Relaxed structures from a DFT study of these cases:
- W(CO)6 adsorbed on amorphous SiO2 with 4.1 OH per nm²
- the reaction W(CO)6 → W(CO)5* + CO on amorphous SiO2 with 4.1 OH per nm²

They can include metastable forms and reference structures, such as a clean host or a free molecule. Learned potentials proposed many of the starting structures, and made any amorphous part.

A slab (C6H12O66Si29W), relaxed in r2SCAN+rVV10 with the first 34 atoms held:
114
Lattice="12.0481 0 0 -0.1842 12.0409 0 0 0 32.5" pbc="T T F"
H 6.495 8.504 6
H 1.397 2.37 6.221
H 5.891 4.253 6.189
H 11.44 11.547 6.236
O 0.269 11.59 6.618
O 0.771 2.226 6.933
O 8.161 3.645 7.092
H 10.634 4.226 7.212
Si 6.606 3.958 7.436
Si 6.571 8.685 7.449
Si 0.771 0.764 7.654
O 7.192 10.182 7.744
H 2.94 4.14 7.884
Si 9.444 3.98 8.027
O 5.941 2.668 8.148
O 7.549 7.546 8.092
O 5.076 8.57 8.086
O 2.237 0.405 8.21
O 6.488 5.182 8.481
O 9.145 0.083 8.704
O 11.695 0.874 8.784
O 9.067 5.368 8.81
O 3.884 10.753 8.875
O 9.703 2.679 8.951
Si 7.654 6.183 8.968
Si 7.948 10.878 9
Si 3.326 0.06 9.346
Si 10.2 1.178 9.301
Si 4.285 9.267 9.312
O 8.806 9.659 9.647
O 2.968 8.441 9.835
O 6.863 11.426 10.101
O 5.329 9.28 10.562
O 2.308 11.819 10.685
Si 3.019 4.298 9.333
O 3.008 5.894 9.467
O 4.469 1.166 9.661
Si 5.369 2.515 9.672
O 4.39 3.751 9.987
O 1.815 3.6 10.169
O 7.314 6.422 10.532
Si 2.852 7.023 10.58
O 6.528 2.617 10.817
O 10.358 1.093 10.901
Si 9.203 9.467 11.211
O 1.414 6.792 11.299
O 11.732 3.282 11.548
O 10.694 9.983 11.48
O 4.136 7.033 11.583
Si 1.298 3.316 11.678
O 9.002 7.953 11.709
Si 7.115 11.483 11.704
O 9.049 3.179 11.761
Si 10.457 2.363 11.91
Si 4.962 8.407 11.914
O 7.972 0.855 12.039
Si 7.62 2.429 12.008
Si 7.652 7.084 11.96
Si 2.013 0.284 12.142
O 8.189 10.356 12.099
O 1.947 1.919 12.228
O 0.34 11.778 12.372
O 6.409 8.002 12.492
O 1.68 4.573 12.668
O 5.874 11.307 12.726
Si 1.173 6.127 12.763
Si 11.436 10.558 12.795
O 3.966 9.261 12.853
O 7.932 6.042 13.157
O 0.245 9.298 13.333
O 2.778 11.639 13.267
O 10.731 1.829 13.401
O 11.701 6.154 13.354
O 7.178 2.749 13.53
O 1.96 7.16 13.754
O 4.85 4.649 13.907
O 10.361 11.197 13.851
Si 3.371 10.288 13.956
Si 1.17 8.463 14.378
Si 5.968 11.259 14.377
Si 10.353 0.667 14.464
H 8.026 10.379 14.544
Si 8.221 6.446 14.716
O 9.665 7.214 14.745
O 8.808 0.94 14.846
Si 11.163 6.64 14.832
O 6.278 0.713 14.936
Si 7.437 1.832 14.873
O 2.274 9.521 14.876
O 7.129 10.225 14.862
O 4.577 10.686 14.937
C 4.495 4.491 14.979
H 6.974 8.28 15.156
O 7.058 7.337 15.369
O 0.116 7.79 15.418
O 8.371 5.087 15.6
O 11.347 0.738 15.732
O 0.991 3.29 15.752
H 11.737 4.66 15.782
O 11.075 5.359 15.839
H 9.285 4.961 15.916
H 11.729 1.585 15.971
H 7.613 3.683 16.041
O 7.318 2.757 16.174
C 2.014 3.666 16.155
C 3.199 6.253 16.842
W 3.763 4.29 16.896
O 2.885 7.351 16.855
C 4.336 2.317 17.097
O 4.588 1.222 17.282
C 5.583 4.871 17.713
O 6.563 5.182 18.198
C 2.973 4.183 18.779
O 2.511 4.134 19.822

A slab (C6H12O66Si29W), relaxed in r2SCAN+rVV10 with the first 34 atoms held:
114
Lattice="12.0481 0 0 -0.1842 12.0409 0 0 0 32.5" pbc="T T F"
H 6.495 8.504 6
H 1.397 2.37 6.221
H 5.891 4.253 6.189
H 11.44 11.547 6.236
O 0.269 11.59 6.618
O 0.771 2.226 6.933
O 8.161 3.645 7.092
H 10.634 4.226 7.212
Si 6.606 3.958 7.436
Si 6.571 8.685 7.449
Si 0.771 0.764 7.654
O 7.192 10.182 7.744
H 2.94 4.14 7.884
Si 9.444 3.98 8.027
O 5.941 2.668 8.148
O 7.549 7.546 8.092
O 5.076 8.57 8.086
O 2.237 0.405 8.21
O 6.488 5.182 8.481
O 9.145 0.083 8.704
O 11.695 0.874 8.784
O 9.067 5.368 8.81
O 3.884 10.753 8.875
O 9.703 2.679 8.951
Si 7.654 6.183 8.968
Si 7.948 10.878 9
Si 3.326 0.06 9.346
Si 10.2 1.178 9.301
Si 4.285 9.267 9.312
O 8.806 9.659 9.647
O 2.968 8.441 9.835
O 6.863 11.426 10.101
O 5.329 9.28 10.562
O 2.308 11.819 10.685
Si 3.015 4.295 9.329
O 3.014 5.892 9.457
O 4.471 1.164 9.66
Si 5.367 2.515 9.671
O 4.384 3.747 9.988
O 1.807 3.596 10.156
O 7.318 6.422 10.535
Si 2.854 7.019 10.57
O 6.527 2.625 10.813
O 10.352 1.097 10.902
Si 9.198 9.473 11.214
O 1.41 6.782 11.277
O 10.687 9.988 11.496
O 11.729 3.28 11.552
O 4.136 7.028 11.576
Si 1.297 3.309 11.669
O 9.001 7.959 11.714
Si 7.11 11.49 11.705
O 9.041 3.182 11.774
Si 10.451 2.365 11.915
Si 4.96 8.402 11.911
O 7.965 0.862 12.033
Si 7.609 2.435 12.012
Si 7.654 7.086 11.962
Si 2.008 0.28 12.14
O 8.182 10.361 12.102
O 1.945 1.913 12.217
O 0.334 11.777 12.368
O 6.406 7.997 12.495
O 1.695 4.568 12.649
Si 1.184 6.118 12.744
O 5.868 11.319 12.727
O 3.965 9.256 12.849
Si 11.428 10.568 12.809
O 7.942 6.05 13.163
O 2.761 11.621 13.267
O 10.721 1.831 13.406
O 11.722 6.133 13.353
O 0.228 9.306 13.363
O 7.137 2.756 13.526
O 1.968 7.17 13.716
O 10.368 11.216 13.873
Si 3.365 10.276 13.955
Si 1.174 8.45 14.368
Si 5.947 11.279 14.378
Si 10.31 0.692 14.47
H 8.019 10.452 14.607
Si 8.253 6.437 14.72
O 8.747 0.919 14.803
Si 11.21 6.592 14.845
O 9.715 7.167 14.767
Si 7.393 1.844 14.875
O 2.281 9.498 14.885
O 7.114 10.254 14.877
O 4.566 10.683 14.935
O 6.229 0.727 14.953
H 7.014 8.298 15.079
O 7.141 7.386 15.383
O 0.158 7.75 15.428
O 8.358 5.074 15.598
O 11.268 0.946 15.749
O 11.129 5.308 15.847
H 11.86 4.694 15.934
H 9.242 4.933 15.975
H 7.552 3.682 16.074
O 7.324 2.739 16.192
H 11.186 0.329 16.479
O 9.494 10.624 16.838
O 5.181 8.776 17.25
C 8.831 10.124 17.633
C 6.115 8.941 17.88
O 9.03 6.453 18.205
C 8.547 7.439 18.523
W 7.75 9.232 19.101
C 6.986 11.056 19.652
O 6.754 0.035 19.953
C 9.329 9.5 20.369
C 6.717 8.306 20.618
O 10.217 9.643 21.075
O 6.151 7.786 21.462

A slab (C6H12O66Si29W), relaxed in r2SCAN+rVV10 with the first 34 atoms held:
114
Lattice="12.0481 0 0 -0.1842 12.0409 0 0 0 32.5" pbc="T T F"
H 6.495 8.504 6
H 1.397 2.37 6.221
H 5.891 4.253 6.189
H 11.44 11.547 6.236
O 0.269 11.59 6.618
O 0.771 2.226 6.933
O 8.161 3.645 7.092
H 10.634 4.226 7.212
Si 6.606 3.958 7.436
Si 6.571 8.685 7.449
Si 0.771 0.764 7.654
O 7.192 10.182 7.744
H 2.94 4.14 7.884
Si 9.444 3.98 8.027
O 5.941 2.668 8.148
O 7.549 7.546 8.092
O 5.076 8.57 8.086
O 2.237 0.405 8.21
O 6.488 5.182 8.481
O 9.145 0.083 8.704
O 11.695 0.874 8.784
O 9.067 5.368 8.81
O 3.884 10.753 8.875
O 9.703 2.679 8.951
Si 7.654 6.183 8.968
Si 7.948 10.878 9
Si 3.326 0.06 9.346
Si 10.2 1.178 9.301
Si 4.285 9.267 9.312
O 8.806 9.659 9.647
O 2.968 8.441 9.835
O 6.863 11.426 10.101
O 5.329 9.28 10.562
O 2.308 11.819 10.685
Si 3.012 4.293 9.332
O 2.993 5.889 9.47
O 4.47 1.166 9.662
Si 5.367 2.517 9.671
O 4.385 3.75 9.987
O 1.808 3.583 10.158
O 7.317 6.422 10.533
Si 2.848 7.023 10.579
O 6.53 2.625 10.812
O 10.359 1.094 10.902
Si 9.201 9.47 11.212
O 1.409 6.805 11.301
O 10.689 9.993 11.486
O 11.734 3.279 11.563
O 4.136 7.029 11.577
Si 1.302 3.31 11.675
O 9.002 7.957 11.711
Si 7.111 11.486 11.704
O 9.051 3.176 11.776
Si 10.459 2.358 11.919
Si 4.961 8.401 11.912
O 7.969 0.857 12.029
Si 7.617 2.431 12.006
Si 7.654 7.083 11.961
Si 2.018 0.282 12.143
O 8.186 10.359 12.104
O 1.952 1.915 12.226
O 0.348 11.769 12.379
O 6.408 7.999 12.493
O 1.703 4.577 12.644
O 5.87 11.31 12.727
Si 1.18 6.122 12.76
Si 11.439 10.554 12.801
O 3.964 9.253 12.851
O 7.943 6.043 13.156
O 0.233 9.282 13.336
O 2.786 11.636 13.265
O 10.733 1.814 13.407
O 11.713 6.137 13.36
O 7.156 2.743 13.525
O 1.968 7.155 13.753
O 5.044 4.883 13.929
O 10.382 11.194 13.876
Si 3.369 10.281 13.954
Si 1.168 8.45 14.375
Si 5.957 11.259 14.379
Si 10.326 0.672 14.468
H 8.004 10.36 14.473
Si 8.232 6.439 14.716
O 9.679 7.204 14.75
O 8.767 0.904 14.809
Si 11.173 6.617 14.839
O 6.246 0.713 14.942
Si 7.414 1.824 14.866
O 2.261 9.522 14.868
O 7.128 10.232 14.858
O 4.573 10.67 14.94
C 4.663 4.689 14.988
H 6.98 8.275 15.152
O 7.073 7.335 15.373
O 0.126 7.772 15.423
O 1.166 3.51 15.513
O 8.375 5.078 15.597
O 11.278 0.913 15.753
H 11.717 4.62 15.763
O 11.076 5.337 15.843
H 9.29 4.946 15.91
H 7.626 3.67 16.038
C 2.148 3.861 16.007
O 7.336 2.742 16.172
H 11.213 0.318 16.501
C 3.324 6.414 16.849
W 3.869 4.448 16.873
O 3.012 7.513 16.889
C 4.392 2.466 17.092
O 4.612 1.368 17.304
C 5.669 4.98 17.743
O 6.654 5.26 18.241
C 2.988 4.325 18.711
O 2.473 4.273 19.73

A slab (C6H12O66Si29W), relaxed in r2SCAN+rVV10 with the first 34 atoms held:
114
Lattice="12.0481 0 0 -0.1842 12.0409 0 0 0 32.5" pbc="T T F"
H 6.495 8.504 6
H 1.397 2.37 6.221
H 5.891 4.253 6.189
H 11.44 11.547 6.236
O 0.269 11.59 6.618
O 0.771 2.226 6.933
O 8.161 3.645 7.092
H 10.634 4.226 7.212
Si 6.606 3.958 7.436
Si 6.571 8.685 7.449
Si 0.771 0.764 7.654
O 7.192 10.182 7.744
H 2.94 4.14 7.884
Si 9.444 3.98 8.027
O 5.941 2.668 8.148
O 7.549 7.546 8.092
O 5.076 8.57 8.086
O 2.237 0.405 8.21
O 6.488 5.182 8.481
O 9.145 0.083 8.704
O 11.695 0.874 8.784
O 9.067 5.368 8.81
O 3.884 10.753 8.875
O 9.703 2.679 8.951
Si 7.654 6.183 8.968
Si 7.948 10.878 9
Si 3.326 0.06 9.346
Si 10.2 1.178 9.301
Si 4.285 9.267 9.312
O 8.806 9.659 9.647
O 2.968 8.441 9.835
O 6.863 11.426 10.101
O 5.329 9.28 10.562
O 2.308 11.819 10.685
Si 3.016 4.298 9.332
O 3.011 5.894 9.465
O 4.47 1.165 9.661
Si 5.365 2.516 9.668
O 4.386 3.75 9.987
O 1.811 3.599 10.163
O 7.315 6.421 10.533
Si 2.85 7.022 10.578
O 6.533 2.625 10.802
O 10.347 1.087 10.901
Si 9.196 9.47 11.216
O 1.409 6.788 11.289
O 11.728 3.272 11.541
O 10.682 9.989 11.507
O 4.132 7.035 11.584
Si 1.294 3.313 11.673
O 8.996 7.957 11.713
Si 7.108 11.49 11.703
O 9.05 3.177 11.764
Si 10.456 2.356 11.913
Si 4.961 8.406 11.913
O 7.953 0.865 12.045
Si 7.614 2.442 12
Si 7.65 7.081 11.963
Si 2.008 0.284 12.139
O 8.185 10.367 12.104
O 1.942 1.915 12.22
O 0.332 11.784 12.366
O 6.408 8.003 12.492
O 1.674 4.571 12.659
O 5.862 11.306 12.718
Si 1.168 6.123 12.755
Si 11.431 10.572 12.813
O 3.973 9.266 12.856
O 7.923 6.039 13.161
O 2.754 11.629 13.278
O 10.733 1.819 13.4
O 11.703 6.164 13.352
O 0.249 9.32 13.359
O 7.146 2.786 13.509
O 1.963 7.165 13.733
O 10.392 11.222 13.9
Si 3.369 10.282 13.96
O 4.078 2.791 14.365
Si 1.176 8.454 14.373
Si 5.958 11.275 14.367
Si 10.32 0.701 14.492
H 8.017 10.402 14.534
Si 8.229 6.448 14.718
O 9.68 7.203 14.721
O 8.768 0.984 14.82
Si 11.176 6.63 14.841
O 6.252 0.736 14.912
Si 7.4 1.872 14.851
O 2.294 9.492 14.89
O 7.123 10.255 14.866
O 4.567 10.709 14.942
H 7.005 8.305 15.148
O 7.089 7.366 15.37
O 0.138 7.778 15.427
C 3.946 2.578 15.478
O 8.37 5.091 15.609
O 11.169 0.913 15.844
O 11.073 5.36 15.847
H 9.279 4.948 15.929
H 11.887 0.316 16.068
H 7.547 3.708 16.057
O 7.245 2.78 16.159
H 11.838 5.012 16.318
O 1.509 11.899 16.68
C 2.38 0.729 16.986
O 1.223 4.347 17.304
C 2.084 3.583 17.363
W 3.604 2.265 17.481
C 5.171 0.926 17.69
O 6.009 0.176 17.866
C 4.916 3.804 17.907
O 5.636 4.658 18.132
C 3.193 2.006 19.471
O 2.946 1.867 20.578

A slab (C6H12O66Si29W), relaxed in r2SCAN+rVV10 with the first 34 atoms held:
114
Lattice="12.0481 0 0 -0.1842 12.0409 0 0 0 32.5" pbc="T T F"
H 6.495 8.504 6
H 1.397 2.37 6.221
H 5.891 4.253 6.189
H 11.44 11.547 6.236
O 0.269 11.59 6.618
O 0.771 2.226 6.933
O 8.161 3.645 7.092
H 10.634 4.226 7.212
Si 6.606 3.958 7.436
Si 6.571 8.685 7.449
Si 0.771 0.764 7.654
O 7.192 10.182 7.744
H 2.94 4.14 7.884
Si 9.444 3.98 8.027
O 5.941 2.668 8.148
O 7.549 7.546 8.092
O 5.076 8.57 8.086
O 2.237 0.405 8.21
O 6.488 5.182 8.481
O 9.145 0.083 8.704
O 11.695 0.874 8.784
O 9.067 5.368 8.81
O 3.884 10.753 8.875
O 9.703 2.679 8.951
Si 7.654 6.183 8.968
Si 7.948 10.878 9
Si 3.326 0.06 9.346
Si 10.2 1.178 9.301
Si 4.285 9.267 9.312
O 8.806 9.659 9.647
O 2.968 8.441 9.835
O 6.863 11.426 10.101
O 5.329 9.28 10.562
O 2.308 11.819 10.685
Si 3.019 4.298 9.332
O 3.006 5.893 9.467
O 4.469 1.166 9.661
Si 5.368 2.515 9.672
O 4.39 3.751 9.986
O 1.815 3.598 10.168
O 7.314 6.422 10.532
Si 2.852 7.023 10.579
O 6.527 2.617 10.818
O 10.358 1.094 10.901
Si 9.203 9.467 11.211
O 1.413 6.792 11.299
O 11.731 3.284 11.548
O 10.693 9.985 11.481
O 4.135 7.033 11.582
Si 1.298 3.315 11.678
O 9.002 7.953 11.709
Si 7.114 11.483 11.705
O 9.047 3.179 11.761
Si 10.456 2.364 11.909
Si 4.961 8.405 11.914
O 7.972 0.854 12.038
Si 7.619 2.428 12.009
Si 7.652 7.083 11.96
Si 2.013 0.284 12.142
O 8.188 10.355 12.1
O 1.946 1.918 12.228
O 0.341 11.777 12.374
O 6.408 8 12.493
O 1.683 4.573 12.667
O 5.874 11.305 12.726
Si 1.173 6.126 12.763
Si 11.435 10.558 12.796
O 3.965 9.259 12.852
O 7.934 6.041 13.156
O 0.241 9.295 13.332
O 2.779 11.639 13.266
O 10.729 1.83 13.4
O 11.702 6.15 13.356
O 7.177 2.747 13.532
O 1.96 7.16 13.753
O 4.889 4.721 13.863
O 10.362 11.198 13.854
Si 3.371 10.287 13.955
Si 1.168 8.462 14.376
Si 5.968 11.256 14.378
Si 10.353 0.67 14.464
H 8.026 10.38 14.55
Si 8.223 6.442 14.716
O 9.667 7.211 14.748
O 8.807 0.936 14.845
Si 11.165 6.637 14.834
O 6.277 0.71 14.937
Si 7.437 1.828 14.874
C 4.528 4.545 14.931
O 2.271 9.522 14.872
O 7.128 10.222 14.864
O 4.576 10.682 14.937
H 6.974 8.274 15.159
O 7.058 7.331 15.37
O 0.117 7.788 15.418
O 8.374 5.081 15.597
O 11.345 0.755 15.733
O 1.02 3.307 15.688
H 11.741 4.659 15.781
O 11.079 5.357 15.843
H 11.767 1.595 15.927
H 9.287 4.958 15.917
H 7.617 3.677 16.043
C 2.042 3.694 16.087
O 7.32 2.752 16.176
W 3.779 4.329 16.841
C 3.219 6.293 16.802
O 2.91 7.392 16.84
C 4.348 2.357 17.068
O 4.593 1.267 17.282
C 5.59 4.907 17.683
O 6.565 5.218 18.178
C 2.952 4.22 18.706
O 2.46 4.17 19.736

A slab (C5H12O65Si29W), relaxed in r2SCAN+rVV10 with the first 34 atoms held:
112
Lattice="12.0481 0 0 -0.1842 12.0409 0 0 0 32.5" pbc="T T F"
H 6.495 8.504 6
H 1.397 2.37 6.221
H 5.891 4.253 6.189
H 11.44 11.547 6.236
O 0.269 11.59 6.618
O 0.771 2.226 6.933
O 8.161 3.645 7.092
H 10.634 4.226 7.212
Si 6.606 3.958 7.436
Si 6.571 8.685 7.449
Si 0.771 0.764 7.654
O 7.192 10.182 7.744
H 2.94 4.14 7.884
Si 9.444 3.98 8.027
O 5.941 2.668 8.148
O 7.549 7.546 8.092
O 5.076 8.57 8.086
O 2.237 0.405 8.21
O 6.488 5.182 8.481
O 9.145 0.083 8.704
O 11.695 0.874 8.784
O 9.067 5.368 8.81
O 3.884 10.753 8.875
O 9.703 2.679 8.951
Si 7.654 6.183 8.968
Si 7.948 10.878 9
Si 3.326 0.06 9.346
Si 10.2 1.178 9.301
Si 4.285 9.267 9.312
O 8.806 9.659 9.647
O 2.968 8.441 9.835
O 6.863 11.426 10.101
O 5.329 9.28 10.562
O 2.308 11.819 10.685
Si 3.036 4.3 9.325
O 3.041 5.896 9.444
O 4.469 1.163 9.653
Si 5.365 2.508 9.666
O 4.402 3.752 9.99
O 1.827 3.599 10.145
O 7.316 6.411 10.537
Si 2.851 7.016 10.56
O 6.547 2.59 10.785
O 10.36 1.112 10.902
O 1.394 6.765 11.236
Si 9.181 9.46 11.221
O 11.711 3.354 11.475
Si 1.278 3.333 11.645
O 4.121 7.033 11.579
O 10.646 10.003 11.558
O 9.036 3.2 11.704
O 8.99 7.946 11.719
Si 7.104 11.487 11.701
Si 10.461 2.419 11.866
Si 4.953 8.4 11.916
Si 7.633 2.424 11.97
Si 7.644 7.067 11.971
Si 1.971 0.278 12.132
O 7.98 0.847 12.072
O 8.148 10.336 12.106
O 1.836 1.907 12.197
O 0.302 11.769 12.372
O 6.398 7.981 12.498
O 1.694 4.581 12.634
Si 1.165 6.132 12.717
O 5.852 11.312 12.705
O 3.977 9.272 12.859
Si 11.356 10.621 12.873
O 4.409 2.194 12.987
O 7.932 6.025 13.169
O 11.707 6.125 13.332
O 2.721 11.622 13.266
O 10.736 1.938 13.37
O 7.197 2.782 13.488
O 0.114 9.369 13.5
O 1.922 7.232 13.655
O 10.285 11.354 13.888
Si 3.351 10.288 13.956
C 4.426 2.561 14.076
Si 5.977 11.208 14.345
Si 1.133 8.468 14.391
H 7.968 10.2 14.386
Si 10.386 0.841 14.5
O 4.61 6.137 14.475
Si 8.268 6.358 14.735
Si 7.417 1.898 14.844
O 9.72 7.091 14.785
O 7.101 10.126 14.803
O 6.433 0.636 14.923
Si 11.225 6.535 14.851
O 2.274 9.497 14.881
O 4.558 10.734 14.924
O 8.906 1.284 15.032
C 4.648 5.137 15.032
H 6.976 8.156 15.203
O 0.172 7.687 15.447
O 7.153 7.242 15.467
O 8.403 4.948 15.563
O 11.475 0.891 15.686
O 11.166 5.222 15.809
H 11.91 1.721 15.899
C 2.592 3.513 15.935
O 1.418 3.571 15.917
H 11.967 4.688 15.93
H 9.314 4.787 15.87
O 6.876 2.892 16.038
W 4.507 3.321 15.951
H 7.365 3.755 16.016
C 4.207 1.495 16.841
O 3.95 0.502 17.345
C 4.654 4.224 17.793
O 4.686 4.753 18.805

A slab (C5H12O65Si29W), relaxed in r2SCAN+rVV10 with the first 34 atoms held:
112
Lattice="12.0481 0 0 -0.1842 12.0409 0 0 0 32.5" pbc="T T F"
H 6.495 8.504 6
H 1.397 2.37 6.221
H 5.891 4.253 6.189
H 11.44 11.547 6.236
O 0.269 11.59 6.618
O 0.771 2.226 6.933
O 8.161 3.645 7.092
H 10.634 4.226 7.212
Si 6.606 3.958 7.436
Si 6.571 8.685 7.449
Si 0.771 0.764 7.654
O 7.192 10.182 7.744
H 2.94 4.14 7.884
Si 9.444 3.98 8.027
O 5.941 2.668 8.148
O 7.549 7.546 8.092
O 5.076 8.57 8.086
O 2.237 0.405 8.21
O 6.488 5.182 8.481
O 9.145 0.083 8.704
O 11.695 0.874 8.784
O 9.067 5.368 8.81
O 3.884 10.753 8.875
O 9.703 2.679 8.951
Si 7.654 6.183 8.968
Si 7.948 10.878 9
Si 3.326 0.06 9.346
Si 10.2 1.178 9.301
Si 4.285 9.267 9.312
O 8.806 9.659 9.647
O 2.968 8.441 9.835
O 6.863 11.426 10.101
O 5.329 9.28 10.562
O 2.308 11.819 10.685
Si 3.022 4.299 9.33
O 3.014 5.895 9.447
O 4.468 1.165 9.659
Si 5.363 2.514 9.663
O 4.394 3.752 9.987
O 1.822 3.597 10.166
O 7.325 6.418 10.533
Si 2.853 7.017 10.567
O 6.54 2.599 10.788
O 10.35 1.098 10.903
Si 9.195 9.474 11.219
O 1.412 6.772 11.277
O 11.743 3.277 11.541
O 10.663 10.031 11.536
O 4.141 7.028 11.559
Si 1.312 3.315 11.68
O 9.009 7.958 11.715
Si 7.102 11.486 11.704
O 9.043 3.18 11.757
Si 10.461 2.374 11.907
Si 4.972 8.387 11.91
Si 7.617 2.428 11.984
Si 7.669 7.068 11.963
Si 2.016 0.28 12.144
O 7.965 0.852 12.069
O 8.162 10.347 12.106
O 1.964 1.916 12.225
O 0.334 11.805 12.409
O 6.418 7.974 12.495
O 1.699 4.573 12.662
O 5.856 11.312 12.718
Si 1.186 6.126 12.755
O 3.994 9.233 12.871
Si 11.392 10.622 12.854
O 7.979 6.006 13.137
O 2.785 11.593 13.234
O 10.716 1.866 13.406
O 11.727 6.139 13.369
O 0.173 9.359 13.432
O 7.107 2.775 13.482
O 4.857 4.962 13.473
O 1.955 7.212 13.702
O 10.327 11.309 13.904
Si 3.38 10.265 13.957
Si 1.155 8.474 14.384
H 8.006 10.316 14.404
Si 5.964 11.242 14.365
Si 10.301 0.785 14.528
C 4.844 4.512 14.528
Si 8.289 6.346 14.704
Si 7.33 1.891 14.84
O 9.72 7.115 14.774
O 7.15 10.238 14.841
O 6.262 0.701 14.928
O 8.78 1.167 14.948
Si 11.233 6.578 14.878
O 2.278 9.513 14.884
O 4.581 10.674 14.943
H 7.003 8.145 15.186
O 7.121 7.207 15.386
O 0.161 7.756 15.448
O 2.902 1.297 15.519
O 8.458 4.943 15.539
C 3.682 2.11 15.762
H 0.06 0.752 15.876
O 11.173 0.964 15.871
H 9.361 4.823 15.888
O 11.186 5.299 15.878
H 7.5 3.735 16.014
O 6.965 2.898 16.081
H -0.03 4.978 16.254
W 4.745 3.708 16.401
C 2.974 4.454 16.588
O 1.886 4.878 16.644
C 5.455 5.402 17.319
O 5.703 6.341 17.923
C 4.695 2.847 18.257
O 4.631 2.369 19.294
